Relaxed surfaces of ZrWSi (Pnma)

Miller indices refer to the conventional cell with roughly a = 6.9 Å, b = 3.5 Å, c = 8.1 Å. A slab's termination, or an adsorbate's site, needn't be the most stable one. Unless it was free, the lattice is the bulk crystal's, which may come from another functional.

A (101) slab with Si4Zr4 beyond the crystal's formula (12 Si, 8 W and 12 Zr atoms), relaxed in PBEsol:
32
Lattice="3.5118 0 0 0 10.7025 0 0 0 28.8316" pbc="T T F"
Si 0.878 9.408 7.83
Zr 2.634 7.244 8.176
Si 2.634 4.262 8.406
Zr 0.878 2.142 8.569
Zr 2.634 10.347 9.798
Si 0.878 8.223 9.868
Zr 0.878 5.408 10.201
W 2.634 2.896 10.708
Si 0.878 1.148 11.204
W 2.634 7.494 11.453
W 0.878 9.434 12.179
Si 2.634 5.06 12.298
W 0.878 3.317 12.747
Zr 2.634 0.872 13.294
Zr 0.878 6.571 13.764
Si 2.634 8.671 13.825
Si 0.878 2.031 15.006
Zr 2.634 4.131 15.067
Zr 0.878 9.831 15.537
W 2.634 7.386 16.084
Si 0.878 5.642 16.533
W 2.634 1.268 16.652
W 0.878 3.208 17.378
Si 2.634 9.555 17.627
W 0.878 7.806 18.123
Zr 2.634 5.295 18.63
Zr 0.878 0.355 19.034
Si 2.634 2.48 18.964
Zr 2.634 8.561 20.262
Si 0.878 6.441 20.425
Zr 0.878 3.459 20.656
Si 2.634 1.294 21.001

A (101) slab with Si2Zr2 beyond the crystal's formula (10 Si, 8 W and 10 Zr atoms), relaxed in PBEsol:
28
Lattice="3.5118 0 0 0 10.7025 0 0 0 26.8857" pbc="T T F"
Zr 0.878 2.14 7.645
Si 2.634 4.123 7.555
Si 0.878 8.272 8.782
Zr 2.634 10.374 8.908
Zr 0.878 5.39 9.192
W 2.634 2.873 9.832
Si 0.878 1.138 10.271
W 2.634 7.518 10.43
W 0.878 9.446 11.205
Si 2.634 5.079 11.298
W 0.878 3.336 11.816
Zr 2.634 0.879 12.352
Zr 0.878 6.568 12.76
Si 2.634 8.658 12.819
Si 0.878 2.044 14.067
Zr 2.634 4.135 14.126
Zr 0.878 9.824 14.534
W 2.634 7.367 15.069
Si 0.878 5.624 15.588
W 2.634 1.257 15.681
W 0.878 3.185 16.456
Si 2.634 9.565 16.614
W 0.878 7.83 17.054
Zr 2.634 5.312 17.694
Zr 0.878 0.329 17.977
Si 2.634 2.431 18.104
Zr 2.634 8.563 19.24
Si 0.878 6.58 19.33

A (101) slab with Si4Zr6 beyond the crystal's formula (20 Si, 16 W and 22 Zr atoms), relaxed in PBEsol:
58
Lattice="3.5118 0 0 0 21.405 0 0 0 27.7481" pbc="T T F"
Zr 2.634 0.749 7.706
Si 2.634 8.585 7.945
Si 2.634 19.45 7.965
Zr 0.878 6.584 8.064
Zr 0.878 17.375 8.109
Si 0.878 1.979 9.241
Si 0.878 12.774 9.174
Zr 2.634 4.127 9.335
Zr 2.634 14.887 9.306
Zr 0.878 9.867 9.576
Zr 0.878 20.58 9.764
W 2.634 7.339 10.224
W 2.634 18.089 10.251
Si 0.878 5.601 10.692
Si 0.878 16.344 10.698
W 2.634 12.011 10.818
W 2.634 1.244 10.931
W 0.878 3.178 11.604
W 0.878 13.936 11.605
Si 2.634 9.558 11.676
Si 2.634 20.241 11.836
W 0.878 7.804 12.203
W 0.878 18.496 12.285
Zr 2.634 5.34 12.771
Zr 2.634 16.062 12.785
Zr 0.878 11.057 13.132
Si 2.634 13.145 13.221
Zr 0.878 0.349 13.272
Si 2.634 2.443 13.27
Si 0.878 6.504 14.478
Zr 2.634 8.598 14.476
Si 0.878 17.207 14.527
Zr 2.634 19.296 14.616
Zr 0.878 3.607 14.978
Zr 0.878 14.29 14.963
W 2.634 1.143 15.545
W 2.634 11.856 15.463
Si 0.878 10.111 15.912
W 2.634 5.769 16.144
W 2.634 16.416 16.143
Si 0.878 20.794 16.072
W 0.878 7.703 16.817
W 0.878 18.341 16.93
Si 2.634 3.346 17.057
Si 2.634 14.009 17.05
W 0.878 1.608 17.525
W 0.878 12.263 17.497
Zr 2.634 9.773 17.984
Zr 2.634 20.486 18.172
Zr 0.878 4.82 18.413
Zr 0.878 15.465 18.442
Si 2.634 6.968 18.507
Si 2.634 17.578 18.574
Zr 2.634 12.977 19.639
Zr 2.634 2.364 19.684
Si 0.878 0.362 19.803
Si 0.878 10.902 19.783
Zr 0.878 8.198 20.042

A (101) slab with Si2Zr4 beyond the crystal's formula (10 Si, 8 W and 12 Zr atoms), relaxed in PBEsol:
30
Lattice="3.5118 0 0 0 10.7025 0 0 0 27.7481" pbc="T T F"
Zr 2.634 0.744 7.675
Si 2.634 8.735 7.923
Zr 0.878 6.646 8.089
Si 0.878 2.005 9.197
Zr 2.634 4.169 9.309
Zr 0.878 9.877 9.724
W 2.634 7.379 10.211
Si 0.878 5.632 10.687
W 2.634 1.256 10.883
W 0.878 3.196 11.571
Si 2.634 9.542 11.788
W 0.878 7.788 12.243
Zr 2.634 5.346 12.773
Zr 0.878 0.365 13.212
Si 2.634 2.456 13.235
Si 0.878 6.491 14.513
Zr 2.634 8.582 14.537
Zr 0.878 3.601 14.975
W 2.634 1.16 15.505
Si 0.878 10.107 15.96
W 2.634 5.751 16.177
W 0.878 7.691 16.865
Si 2.634 3.315 17.061
W 0.878 1.569 17.537
Zr 2.634 9.772 18.024
Zr 0.878 4.778 18.44
Si 2.634 6.942 18.551
Zr 2.634 2.301 19.66
Si 0.878 0.212 19.825
Zr 0.878 8.204 20.073

A (101) slab (8 Si, 8 W and 8 Zr atoms), relaxed in PBEsol:
24
Lattice="3.5118 0 0 0 10.7025 0 0 0 24.3319" pbc="T T F"
Si 0.878 8.234 7.488
Zr 2.634 10.293 7.686
Zr 0.878 5.369 8.092
W 2.634 2.957 8.617
Si 0.878 1.161 8.942
W 2.634 7.48 9.144
W 0.878 9.46 9.908
Si 2.634 5.093 10.103
W 0.878 3.314 10.491
Zr 2.634 0.854 11.064
Zr 0.878 6.574 11.489
Si 2.634 8.675 11.54
Si 0.878 2.028 12.792
Zr 2.634 4.128 12.843
Zr 0.878 9.849 13.268
W 2.634 7.389 13.841
Si 0.878 5.61 14.228
W 2.634 1.242 14.424
W 0.878 3.222 15.187
Si 2.634 9.541 15.39
W 0.878 7.746 15.715
Zr 2.634 5.333 16.24
Zr 0.878 0.41 16.646
Si 2.634 2.469 16.844

A (101) slab with Si4Zr6 beyond the crystal's formula (12 Si, 8 W and 14 Zr atoms), relaxed in PBEsol:
34
Lattice="3.5118 0 0 0 10.7025 0 0 0 29.752" pbc="T T F"
Si 2.634 0.62 7.628
Zr 0.878 9.399 7.707
Zr 2.634 6.967 8.614
Zr 0.878 2.139 8.968
Si 2.634 4.256 8.973
Si 0.878 8.25 10.167
Zr 2.634 10.355 10.271
Zr 0.878 5.404 10.733
W 2.634 2.898 11.231
Si 0.878 1.151 11.667
W 2.634 7.509 11.863
W 0.878 9.412 12.59
Si 2.634 5.077 12.788
W 0.878 3.313 13.233
Zr 2.634 0.859 13.774
Zr 0.878 6.578 14.225
Si 2.634 8.685 14.254
Si 0.878 2.017 15.498
Zr 2.634 4.125 15.527
Zr 0.878 9.843 15.978
W 2.634 7.389 16.519
Si 0.878 5.625 16.964
W 2.634 1.29 17.162
W 0.878 3.193 17.889
Si 2.634 9.552 18.085
W 0.878 7.804 18.521
Zr 2.634 5.299 19.019
Zr 0.878 0.348 19.481
Si 2.634 2.453 19.585
Si 0.878 6.447 20.779
Zr 2.634 8.563 20.784
Zr 0.878 3.735 21.138
Zr 2.634 1.304 22.045
Si 0.878 10.083 22.124

A (101) slab with Si8Zr4 beyond the crystal's formula (12 Si, 4 W and 8 Zr atoms), relaxed in PBEsol:
24
Lattice="3.5118 0 0 0 10.7025 0 0 0 24.8106" pbc="T T F"
Si 2.634 4.758 7.634
Si 0.878 9.664 7.915
Si 0.878 3.361 8.391
Zr 2.634 1.037 8.682
Zr 0.878 6.43 9.068
Si 2.634 8.655 9.098
Si 0.878 2.019 10.459
Zr 2.634 4.137 10.522
Zr 0.878 9.868 10.876
W 2.634 7.378 11.356
Si 0.878 5.665 11.85
W 2.634 1.24 12.039
W 0.878 3.233 12.771
Si 2.634 9.511 12.96
W 0.878 7.798 13.455
Zr 2.634 5.308 13.935
Zr 0.878 0.336 14.288
Si 2.634 2.454 14.352
Si 0.878 6.521 15.712
Zr 2.634 8.747 15.743
Zr 0.878 3.437 16.128
Si 2.634 1.113 16.419
Si 2.634 5.512 16.895
Si 0.878 10.418 17.176
